Relaxed surfaces of KTe21Sc18 (P-62m)

Miller indices refer to the conventional cell with roughly a = 7.2 Å, c = 25.3 Å. A slab's termination, or an adsorbate's site, needn't be the most stable one. Unless it was free, the lattice is the bulk crystal's, which may come from another functional.

A (0001) slab (2 K, 36 Sc and 42 Te atoms), relaxed in r2SCAN+rVV10:
80
Lattice="7.1856 0 0 0 12.4458 0 0 0 40.944" pbc="T T F"
K 0.005 0 7.986
Te 2.388 4.147 10.245
Te 5.978 6.223 10.245
Te 2.388 8.299 10.245
Te 2.443 0 10.273
Te 5.975 2.105 10.278
Te 5.975 10.34 10.278
Sc 4.819 0 11.838
Sc 1.213 2.096 11.806
Sc 4.765 4.187 11.792
Sc 1.185 6.223 11.763
Sc 4.765 8.259 11.792
Sc 1.213 10.35 11.806
Te 0.018 0 13.642
Te 3.6 2.079 13.643
Te 7.178 4.154 13.639
Te 3.576 6.223 13.649
Te 7.178 8.292 13.639
Te 3.6 10.366 13.643
Sc 4.798 0 15.331
Sc 1.2 2.083 15.334
Sc 4.79 4.154 15.339
Sc 1.187 6.223 15.341
Sc 4.79 8.292 15.339
Sc 1.2 10.362 15.334
Te 2.396 0 17.057
Te 5.989 2.076 17.061
Te 2.395 4.151 17.063
Te 5.986 6.223 17.067
Te 2.395 8.295 17.063
Te 5.989 10.37 17.061
Sc 4.79 0 18.76
Sc 1.199 2.074 18.761
Sc 4.788 4.147 18.764
Sc 1.197 6.223 18.765
Sc 4.788 8.298 18.764
Sc 1.199 10.372 18.761
Te 0 0 20.47
Te 3.593 2.074 20.472
Te 0 4.149 20.472
Te 3.593 6.223 20.474
Te 0 8.297 20.472
Te 3.593 10.371 20.472
Sc 4.789 0 22.179
Sc 1.196 2.075 22.18
Sc 4.792 4.149 22.183
Sc 1.197 6.223 22.184
Sc 4.792 8.297 22.183
Sc 1.196 10.37 22.18
Te 2.393 0 23.877
Te 5.987 2.072 23.881
Te 2.397 4.147 23.883
Te 5.989 6.223 23.887
Te 2.397 8.299 23.883
Te 5.987 10.374 23.881
Sc 4.78 0 25.603
Sc 1.197 2.069 25.605
Sc 4.793 4.14 25.61
Sc 1.205 6.223 25.613
Sc 4.793 8.306 25.61
Sc 1.197 10.377 25.605
Te 7.168 0 27.295
Te 3.586 2.069 27.305
Te 0.007 4.144 27.301
Te 3.611 6.223 27.302
Te 0.007 8.302 27.301
Te 3.586 10.377 27.305
Sc 4.806 4.127 29.138
Sc 1.226 6.223 29.106
Sc 4.806 8.319 29.138
Sc 4.778 0 29.181
Sc 1.172 2.036 29.152
Sc 1.172 10.41 29.152
Te 2.385 0 30.698
Te 5.981 2.076 30.699
Te 2.382 4.118 30.666
Te 6.036 6.223 30.671
Te 2.382 8.328 30.666
Te 5.981 10.37 30.699
K 3.598 6.223 32.958

A (11-21) slab (3 K, 54 Sc and 63 Te atoms), relaxed in r2SCAN+rVV10 with the first 49 atoms held:
120
Lattice="12.4458 0 0 6.2229 25.637 0 0 0 27.462" pbc="T T F"
Te 4.149 15.605 11.587
Te 8.296 15.605 11.587
Te 12.446 15.606 11.585
Sc 4.161 3.313 12.258
Sc 8.284 3.313 12.258
Sc 12.446 3.31 12.28
Te 6.223 12.063 12.294
Te 10.371 12.063 12.294
Te 14.52 12.063 12.294
Te 8.322 22.339 12.525
Te 16.57 22.339 12.525
Te 12.446 22.333 12.567
Sc 4.147 6.81 12.762
Sc 8.299 6.81 12.762
Sc 12.446 6.81 12.758
Te 2.099 1.624 13.222
Te 10.347 1.624 13.222
Sc 4.148 10.207 13.242
Sc 8.298 10.207 13.242
Sc 12.446 10.207 13.241
Te 6.223 1.618 13.264
Te 6.223 18.82 13.251
Te 10.371 18.826 13.252
Te 14.52 18.826 13.252
Sc 4.148 13.584 13.72
Sc 8.298 13.584 13.72
Sc 12.446 13.584 13.719
K 6.223 24.63 14.073
Te 2.073 8.353 14.189
Te 6.223 8.353 14.187
Te 10.372 8.353 14.189
Sc 4.147 16.981 14.201
Sc 8.299 16.981 14.201
Sc 12.446 16.981 14.198
Sc 8.284 20.48 14.688
Sc 12.446 20.477 14.71
Sc 16.607 20.48 14.688
Te 4.149 4.797 14.895
Te 8.297 4.797 14.895
Te 12.446 4.803 14.896
Te 6.223 15.102 15.143
Te 10.372 15.102 15.144
Te 14.519 15.102 15.144
Sc 2.061 2.809 15.815
Sc 6.223 2.806 15.837
Sc 10.384 2.809 15.815
Te 4.149 11.56 15.852
Te 8.297 11.56 15.852
Te 12.446 11.56 15.852
Te 4.144 5.933 7.73
Te 8.302 5.933 7.73
Te 12.446 5.94 7.726
Te 4.149 12.608 8.653
Te 8.297 12.608 8.653
Te 12.446 12.61 8.654
Sc 2.05 4.082 8.873
Sc 6.223 4.094 8.863
Sc 10.395 4.082 8.873
Sc 2.074 7.257 9.307
Sc 6.223 7.26 9.297
Sc 10.372 7.257 9.307
Te 4.14 2.246 9.526
Te 8.306 2.246 9.526
Te 12.446 2.25 9.571
Te 8.297 19.329 9.637
Te 12.446 19.332 9.627
Te 16.595 19.329 9.637
Sc 6.223 10.823 9.737
Sc 10.372 10.825 9.737
Sc 14.52 10.825 9.737
Sc 6.223 14.005 10.207
Sc 10.369 14.003 10.209
Sc 14.522 14.003 10.209
Te 4.149 8.9 10.6
Te 8.297 8.9 10.6
Te 12.446 8.9 10.6
K 12.446 25.25 10.591
Sc 6.223 17.561 10.707
Sc 10.372 17.56 10.712
Sc 14.52 17.56 10.712
Sc 6.223 20.798 11.26
Sc 10.377 20.773 11.258
Sc 14.515 20.773 11.258
Te 2.077 5.312 11.426
Te 6.223 5.319 11.419
Te 10.369 5.312 11.426
Te 10.344 21.888 16.052
Te 14.548 21.888 16.052
Te 6.223 21.797 16.17
Sc 2.081 6.448 16.265
Sc 6.223 6.445 16.264
Sc 10.364 6.448 16.265
Sc 6.223 9.609 16.732
Sc 10.373 9.613 16.734
Sc 14.519 9.613 16.734
Te 8.3 18.252 16.822
Te 16.592 18.252 16.822
Te 12.446 18.277 16.916
Te 12.446 1.46 17.038
Sc 6.223 13.184 17.242
Sc 10.373 13.178 17.247
Sc 14.519 13.178 17.247
Te 4.144 1.762 17.322
Te 8.301 1.762 17.322
Sc 6.223 16.331 17.7
Sc 10.343 16.325 17.7
Sc 14.549 16.325 17.7
Te 4.149 7.846 17.816
Te 8.296 7.846 17.816
Te 12.446 7.843 17.811
K 12.446 24.396 17.833
Sc 6.223 19.948 18.346
Sc 10.404 20.111 18.261
Sc 14.488 20.111 18.261
Te 4.152 14.54 18.792
Te 8.294 14.54 18.792
Te 12.446 14.555 18.781
Te 12.446 21.191 19.752
Te 8.352 20.096 20.093
Te 16.54 20.096 20.093

A (11-20) slab (3 K, 54 Sc and 63 Te atoms), relaxed in r2SCAN+rVV10 with the first 50 atoms held:
120
Lattice="12.4458 0 0 0 25.384 0 0 0 26.3384" pbc="T T F"
K 6.223 0 11.373
Te 2.074 5.862 11.373
Te 6.223 5.868 11.373
Te 10.371 5.862 11.373
Te 2.074 12.692 11.373
Te 6.223 12.692 11.373
Te 10.371 12.692 11.373
Te 2.074 19.522 11.373
Te 6.223 19.516 11.373
Te 10.371 19.522 11.373
Sc 0 4.023 12.585
Sc 4.161 4.023 12.563
Sc 8.284 4.023 12.563
Sc 0 7.556 12.568
Sc 4.147 7.556 12.572
Sc 8.299 7.556 12.572
Sc 0 10.987 12.57
Sc 4.148 10.987 12.571
Sc 8.298 10.987 12.571
Sc 0 14.397 12.57
Sc 4.148 14.397 12.571
Sc 8.298 14.397 12.571
Sc 0 17.828 12.568
Sc 4.147 17.828 12.572
Sc 8.299 17.828 12.572
Sc 0 21.361 12.585
Sc 4.161 21.361 12.563
Sc 8.284 21.361 12.563
Te 2.099 2.485 13.754
Te 6.223 2.485 13.796
Te 10.347 2.485 13.754
Te 2.073 9.284 13.768
Te 6.223 9.284 13.767
Te 10.372 9.284 13.768
Te 2.073 16.1 13.768
Te 6.223 16.1 13.767
Te 10.372 16.1 13.768
Te 2.099 22.899 13.754
Te 6.223 22.899 13.796
Te 10.347 22.899 13.754
K 0 0 14.966
Te 0 5.868 14.966
Te 4.149 5.862 14.966
Te 8.297 5.862 14.966
Te 0 12.692 14.966
Te 4.149 12.692 14.966
Te 8.297 12.692 14.966
Te 0 19.516 14.966
Te 4.149 19.522 14.966
Te 8.297 19.522 14.966
Te 0 5.978 7.665
Te 4.144 5.976 7.67
Te 8.302 5.976 7.67
Te 0 12.692 7.677
Te 4.149 12.692 7.677
Te 8.297 12.692 7.677
Te 0 19.406 7.665
Te 4.144 19.408 7.67
Te 8.302 19.408 7.67
Sc 2.053 4.276 9.047
Sc 6.223 4.289 9.039
Sc 10.393 4.276 9.047
Sc 2.073 7.515 9.036
Sc 6.223 7.515 9.029
Sc 10.373 7.515 9.036
Sc 2.074 11.09 9.014
Sc 6.223 11.089 9.014
Sc 10.371 11.09 9.014
Sc 2.074 14.294 9.014
Sc 6.223 14.295 9.014
Sc 10.371 14.294 9.014
Sc 2.073 17.869 9.036
Sc 6.223 17.869 9.029
Sc 10.373 17.869 9.036
Sc 2.053 21.108 9.047
Sc 6.223 21.095 9.039
Sc 10.393 21.108 9.047
Te 0 2.588 10.038
Te 4.141 2.583 10.001
Te 8.304 2.583 10.001
Te 0 22.796 10.038
Te 4.141 22.801 10.001
Te 8.304 22.801 10.001
Te 0 9.309 10.134
Te 4.149 9.308 10.134
Te 8.297 9.308 10.134
Te 0 16.075 10.134
Te 4.149 16.076 10.134
Te 8.297 16.076 10.134
Sc 2.08 7.683 16.081
Sc 6.223 7.682 16.084
Sc 10.366 7.683 16.081
Sc 2.074 10.888 16.114
Sc 6.223 10.888 16.112
Sc 10.372 10.888 16.114
Sc 2.074 14.496 16.114
Sc 6.223 14.496 16.112
Sc 10.372 14.496 16.114
Sc 2.08 17.7 16.081
Sc 6.223 17.702 16.084
Sc 10.366 17.7 16.081
Sc 2.071 3.913 16.171
Sc 10.375 3.913 16.171
Sc 6.223 3.988 16.186
Sc 6.223 21.396 16.186
Sc 2.071 21.471 16.171
Sc 10.375 21.471 16.171
Te 0 9.282 17.425
Te 4.149 9.286 17.427
Te 8.297 9.286 17.427
Te 0 16.102 17.425
Te 4.149 16.098 17.427
Te 8.297 16.098 17.427
K 6.223 0 17.487
Te 0 2.788 17.576
Te 0 22.596 17.576
Te 4.161 3.04 17.748
Te 8.285 3.04 17.748
Te 4.161 22.344 17.748
Te 8.285 22.344 17.748

A (21-30) slab (5 K, 90 Sc and 105 Te atoms), relaxed in r2SCAN+rVV10 with the first 67 atoms held:
200
Lattice="19.0113 0 0 0 25.384 0 0 0 28.1321" pbc="T T F"
Te 13.154 2.485 12.475
Sc 0.441 4.023 12.474
Te 6.79 5.862 12.484
Sc 0.454 7.556 12.486
Te 13.126 9.284 12.484
Sc 0.453 10.987 12.484
Te 6.79 12.692 12.484
Sc 0.453 14.397 12.484
Te 13.126 16.1 12.484
Sc 0.454 17.828 12.486
Te 6.79 19.522 12.484
Sc 0.441 21.361 12.474
Te 13.154 22.899 12.475
K 10.864 0 13.268
Te 17.195 2.485 13.296
Sc 4.524 4.023 13.283
Te 10.864 5.868 13.268
Sc 4.527 7.556 13.266
Te 17.201 9.284 13.267
Sc 4.527 10.987 13.267
Te 10.864 12.692 13.268
Sc 4.527 14.397 13.267
Te 17.201 16.1 13.267
Sc 4.527 17.828 13.266
Te 10.864 19.516 13.268
Sc 4.524 21.361 13.283
Te 17.195 22.899 13.296
Te 2.242 2.485 14.033
Sc 8.614 4.023 14.047
Sc 8.614 21.361 14.047
Te 2.242 22.899 14.033
Te 14.937 5.862 14.052
Sc 8.598 7.556 14.053
Te 2.264 9.284 14.053
Sc 8.6 10.987 14.052
Te 14.937 12.692 14.052
Sc 8.6 14.397 14.052
Te 2.264 16.1 14.053
Sc 8.598 17.828 14.053
Te 14.937 19.522 14.052
Te 6.364 2.485 14.827
Sc 12.663 4.023 14.826
Te 0 5.862 14.836
Sc 12.676 7.556 14.838
Te 6.336 9.284 14.836
Sc 12.675 10.987 14.837
Te 0 12.692 14.836
Sc 12.675 14.397 14.837
Te 6.336 16.1 14.836
Sc 12.676 17.828 14.838
Te 0 19.522 14.836
Sc 12.663 21.361 14.826
Te 6.364 22.899 14.827
K 4.074 0 15.62
Te 10.406 2.485 15.648
Sc 16.745 4.023 15.635
Te 4.074 5.868 15.62
Sc 16.748 7.556 15.618
Te 10.411 9.284 15.619
Sc 16.748 10.987 15.62
Te 4.074 12.692 15.62
Sc 16.748 14.397 15.62
Te 10.411 16.1 15.619
Sc 16.748 17.828 15.618
Te 4.074 19.516 15.62
Sc 16.745 21.361 15.635
Te 10.406 22.899 15.648
Te 1.325 5.916 7.725
Te 1.328 12.692 7.723
Te 1.325 19.468 7.725
Te 5.468 5.94 8.461
Te 5.475 12.692 8.461
Te 5.468 19.444 8.461
Sc 18.359 4.112 8.917
Sc 18.296 7.598 8.913
Sc 18.294 10.985 8.907
Sc 18.294 14.399 8.907
Sc 18.296 17.786 8.913
Sc 18.359 21.272 8.917
Te 15.941 2.836 8.998
Te 15.941 22.548 8.998
Te 15.977 9.289 9.186
Te 15.977 16.095 9.186
Te 9.536 5.94 9.268
Te 9.53 12.692 9.264
Te 9.536 19.444 9.268
Sc 3.187 7.458 9.444
Sc 3.195 11.119 9.421
Sc 3.195 14.265 9.421
Sc 3.187 17.926 9.444
Sc 3.233 4.266 9.503
Sc 3.233 21.118 9.503
Te 13.54 12.692 10.008
Te 1.129 2.408 10.124
Te 13.538 5.921 10.051
Te 13.538 19.463 10.051
Te 1.129 22.976 10.124
Sc 7.23 4.259 10.208
Sc 7.242 7.499 10.181
Te 1.084 9.295 10.241
Sc 7.245 11.086 10.172
Sc 7.245 14.298 10.172
Te 1.084 16.089 10.241
Sc 7.242 17.885 10.181
Sc 7.23 21.125 10.208
K 17.384 0 10.702
Te 5.053 2.555 10.825
Te 5.053 22.829 10.825
Te 5.015 9.297 10.884
Te 5.015 16.087 10.884
Sc 11.338 4.23 11.025
Te 17.65 5.87 11.034
Sc 11.308 7.5 10.981
Sc 11.319 11.079 10.972
Te 17.641 12.692 11.045
Sc 11.319 14.305 10.972
Sc 11.308 17.884 10.981
Te 17.65 19.514 11.034
Sc 11.338 21.154 11.025
Sc 15.368 3.984 11.525
Sc 15.368 21.4 11.525
Te 9.085 2.559 11.556
Sc 15.364 7.589 11.601
Sc 15.349 10.965 11.563
Sc 15.349 14.419 11.563
Sc 15.364 17.795 11.601
Te 9.085 22.825 11.556
Te 9.063 9.301 11.665
Te 9.063 16.083 11.665
Te 2.714 5.868 11.788
Te 2.716 12.692 11.764
Te 2.714 19.516 11.788
Te 14.492 9.294 16.326
Te 14.492 16.09 16.326
Te 14.464 2.417 16.376
Te 14.464 22.967 16.376
Sc 1.872 3.975 16.52
Te 8.134 5.905 16.458
Sc 1.839 7.558 16.504
Sc 1.851 11.009 16.544
Te 8.127 12.692 16.462
Sc 1.851 14.375 16.544
Sc 1.839 17.826 16.504
Te 8.134 19.479 16.458
Sc 1.872 21.409 16.52
Te 18.574 9.295 17.031
Te 18.574 16.089 17.031
Te 18.564 2.354 17.121
Sc 5.885 7.696 17.121
Sc 5.876 10.881 17.143
Sc 5.876 14.503 17.143
Sc 5.885 17.688 17.121
Te 18.564 23.03 17.121
Sc 5.886 3.909 17.191
Te 12.181 12.692 17.233
Sc 5.886 21.475 17.191
Te 12.203 5.901 17.258
Te 12.203 19.483 17.258
Te 16.122 5.882 17.884
Sc 9.965 7.71 17.93
Sc 9.952 10.879 17.936
Te 16.126 12.692 17.876
Sc 9.952 14.505 17.936
Sc 9.965 17.674 17.93
Te 16.122 19.502 17.884
Sc 9.968 3.987 17.999
Sc 9.968 21.397 17.999
Te 3.638 2.634 18.138
Te 3.646 9.283 18.082
Te 3.646 16.101 18.082
Te 3.638 22.75 18.138
K 16.089 0 18.664
Sc 14.007 3.882 18.737
Sc 14.024 7.743 18.674
Sc 14.011 10.859 18.68
Sc 14.011 14.525 18.68
Sc 14.024 17.641 18.674
Sc 14.007 21.502 18.737
Te 7.667 9.297 18.848
Te 7.667 16.087 18.848
Te 1.213 5.926 18.92
Te 1.229 12.692 18.942
Te 1.213 19.458 18.92
K 9.61 0 18.983
Sc 17.975 4.122 19.146
Sc 17.975 21.262 19.146
Te 7.64 3.089 19.168
Sc 17.918 7.613 19.186
Sc 17.921 10.975 19.181
Sc 17.921 14.409 19.181
Sc 17.918 17.771 19.186
Te 7.64 22.295 19.168
Te 11.736 9.308 19.648
Te 11.736 16.076 19.648
Te 11.71 2.892 19.86
Te 11.71 22.492 19.86
Te 15.878 9.305 20.379
Te 15.878 16.079 20.379
Te 15.932 3.101 20.656
Te 15.932 22.283 20.656

A (11-20) slab (3 K, 54 Sc and 63 Te atoms), relaxed in r2SCAN+rVV10 with the first 40 atoms held:
120
Lattice="12.4458 0 0 0 25.384 0 0 0 25.1693" pbc="T T F"
K 6.223 0 11.373
Te 2.074 5.862 11.373
Te 6.223 5.868 11.373
Te 10.371 5.862 11.373
Te 2.074 12.692 11.373
Te 6.223 12.692 11.373
Te 10.371 12.692 11.373
Te 2.074 19.522 11.373
Te 6.223 19.516 11.373
Te 10.371 19.522 11.373
Sc 0 4.023 12.585
Sc 4.161 4.023 12.563
Sc 8.284 4.023 12.563
Sc 0 7.556 12.568
Sc 4.147 7.556 12.572
Sc 8.299 7.556 12.572
Sc 0 10.987 12.57
Sc 4.148 10.987 12.571
Sc 8.298 10.987 12.571
Sc 0 14.397 12.57
Sc 4.148 14.397 12.571
Sc 8.298 14.397 12.571
Sc 0 17.828 12.568
Sc 4.147 17.828 12.572
Sc 8.299 17.828 12.572
Sc 0 21.361 12.585
Sc 4.161 21.361 12.563
Sc 8.284 21.361 12.563
Te 2.099 2.485 13.754
Te 6.223 2.485 13.796
Te 10.347 2.485 13.754
Te 2.073 9.284 13.768
Te 6.223 9.284 13.767
Te 10.372 9.284 13.768
Te 2.073 16.1 13.768
Te 6.223 16.1 13.767
Te 10.372 16.1 13.768
Te 2.099 22.899 13.754
Te 6.223 22.899 13.796
Te 10.347 22.899 13.754
Te 0 6.007 7.636
Te 4.156 6.011 7.636
Te 8.29 6.011 7.636
Te 0 19.377 7.636
Te 4.156 19.373 7.636
Te 8.29 19.373 7.636
Te 0 12.692 7.674
Te 4.148 12.692 7.675
Te 8.298 12.692 7.675
K 0 0 8.112
Sc 6.223 4.318 9.02
Sc 2.101 4.356 9.014
Sc 10.345 4.356 9.014
Sc 2.076 7.531 9.031
Sc 6.223 7.533 9.032
Sc 10.37 7.531 9.031
Sc 2.074 11.092 9.017
Sc 6.223 11.091 9.014
Sc 10.372 11.092 9.017
Sc 2.074 14.292 9.017
Sc 6.223 14.293 9.014
Sc 10.372 14.292 9.017
Sc 2.076 17.852 9.031
Sc 6.223 17.851 9.032
Sc 10.37 17.852 9.031
Sc 2.101 21.028 9.014
Sc 10.345 21.028 9.014
Sc 6.223 21.066 9.02
Te 4.139 2.593 9.962
Te 8.307 2.593 9.962
Te 0 2.66 9.998
Te 0 22.724 9.998
Te 4.139 22.791 9.962
Te 8.307 22.791 9.962
Te 0 9.311 10.139
Te 4.149 9.314 10.14
Te 8.297 9.314 10.14
Te 0 16.073 10.139
Te 4.149 16.07 10.14
Te 8.297 16.07 10.14
Te 0 5.913 15.045
Te 4.155 5.926 14.981
Te 8.291 5.926 14.981
Te 0 12.692 15.026
Te 4.149 12.692 15.03
Te 8.297 12.692 15.03
Te 0 19.471 15.045
Te 4.155 19.458 14.981
Te 8.291 19.458 14.981
K 0 0 15.584
Sc 2.1 7.71 16.127
Sc 6.223 7.703 16.129
Sc 10.346 7.71 16.127
Sc 2.072 10.873 16.134
Sc 6.223 10.868 16.13
Sc 10.374 10.873 16.134
Sc 2.072 14.511 16.134
Sc 6.223 14.516 16.13
Sc 10.374 14.511 16.134
Sc 2.1 17.674 16.127
Sc 6.223 17.681 16.129
Sc 10.346 17.674 16.127
Sc 2.061 3.968 16.181
Sc 6.223 4.012 16.227
Sc 10.385 3.968 16.181
Sc 2.061 21.416 16.181
Sc 6.223 21.372 16.227
Sc 10.385 21.416 16.181
Te 0 9.296 17.46
Te 4.152 9.308 17.473
Te 8.294 9.308 17.473
Te 0 16.088 17.46
Te 4.152 16.076 17.473
Te 8.294 16.076 17.473
Te 0 2.884 17.646
Te 0 22.5 17.646
Te 4.124 3.599 17.953
Te 8.322 3.599 17.953
Te 4.124 21.785 17.953
Te 8.322 21.785 17.953

A (11-22) slab (3 K, 54 Sc and 63 Te atoms), relaxed in r2SCAN+rVV10 with the first 62 atoms held:
120
Lattice="12.4458 0 0 0 26.3814 0 0 0 29.4463" pbc="T T F"
Sc 2.076 16.828 12.193
Sc 6.223 16.828 12.189
Sc 10.37 16.828 12.193
Te 2.099 0.764 12.608
Te 6.223 0.753 12.649
Te 10.347 0.764 12.608
Sc 0 5.966 12.848
Sc 4.147 5.965 12.852
Sc 8.299 5.965 12.852
Te 0 14.839 12.872
Te 4.149 14.839 12.874
Te 8.296 14.839 12.874
Te 2.074 11.234 13.097
Te 6.223 11.234 13.097
Te 10.371 11.234 13.097
Sc 2.061 20.229 13.147
Sc 10.384 20.229 13.147
K 0 24.424 13.097
Sc 6.223 20.223 13.168
Sc 0 9.267 13.785
Sc 4.148 9.267 13.785
Sc 8.298 9.267 13.785
Te 2.073 7.302 14.474
Te 6.223 7.302 14.473
Te 10.372 7.302 14.474
Te 0 3.689 14.696
Te 4.149 3.683 14.694
Te 8.297 3.683 14.694
Sc 0 12.548 14.713
Sc 4.148 12.548 14.714
Sc 8.298 12.548 14.714
Te 4.124 21.384 14.711
Te 8.322 21.384 14.711
Te 0 21.373 14.752
Te 2.074 17.805 14.958
Te 6.223 17.799 14.956
Te 10.371 17.805 14.958
Sc 2.061 1.589 15.338
Sc 10.384 1.589 15.338
Sc 6.223 1.583 15.36
Sc 0 15.85 15.646
Sc 4.147 15.849 15.65
Sc 8.299 15.849 15.65
Te 0 26.156 16.106
Te 4.124 26.167 16.065
Te 8.322 26.167 16.065
Sc 2.076 4.987 16.309
Sc 6.223 4.987 16.305
Sc 10.37 4.987 16.309
Te 2.073 13.86 16.331
Te 6.223 13.861 16.329
Te 10.372 13.86 16.331
Te 0 10.255 16.554
Te 4.149 10.255 16.554
Te 8.297 10.255 16.554
Sc 0 19.245 16.625
Sc 4.161 19.251 16.604
Sc 8.284 19.251 16.604
K 6.223 23.446 16.554
Sc 2.075 8.288 17.242
Sc 6.223 8.288 17.242
Sc 10.371 8.288 17.242
Te 0 5.825 7.718
Te 4.144 5.808 7.728
Te 8.301 5.808 7.728
Sc 2.041 3.833 8.602
Sc 6.223 3.84 8.601
Sc 10.405 3.833 8.602
Te 0 1.897 9.002
Te 4.126 1.916 8.975
Te 8.32 1.916 8.975
Sc 2.074 6.894 9.48
Sc 6.223 6.895 9.474
Sc 10.371 6.894 9.48
Te 0 12.257 9.561
Te 4.148 12.256 9.562
Te 8.298 12.256 9.562
K 6.223 25.722 9.627
Sc 2.073 10.341 10.401
Sc 6.223 10.341 10.4
Sc 10.373 10.341 10.401
Te 0 8.324 10.997
Te 4.149 8.327 10.996
Te 8.297 8.327 10.996
Te 2.075 4.668 11.311
Te 6.223 4.674 11.309
Te 10.371 4.668 11.311
Sc 2.076 13.445 11.284
Sc 6.223 13.447 11.282
Sc 10.37 13.445 11.284
Te 0 18.837 11.436
Te 4.15 18.833 11.45
Te 8.296 18.833 11.45
Sc 0 2.538 11.824
Sc 4.155 2.563 11.841
Sc 8.29 2.563 11.841
Te 0 6.307 17.978
Te 4.149 6.307 17.978
Te 8.297 6.307 17.978
Sc 6.223 11.665 18.136
Sc 2.06 11.682 18.177
Sc 10.385 11.682 18.177
Te 4.196 16.772 18.243
Te 8.25 16.772 18.243
Te 2.09 20.227 18.298
Te 10.355 20.227 18.298
Te 0 16.618 18.448
Te 6.223 20.166 18.412
Sc 2.295 14.769 19.226
Sc 10.151 14.769 19.226
Sc 6.223 14.827 19.471
Te 4.177 12.654 19.88
Te 8.269 12.654 19.88
Te 0 12.891 19.855
Sc 6.223 17.758 20.142
Sc 2.031 17.98 20.086
Sc 10.415 17.98 20.086
Te 4.038 16.357 21.57
Te 8.407 16.357 21.57
Te 0 18.422 21.879
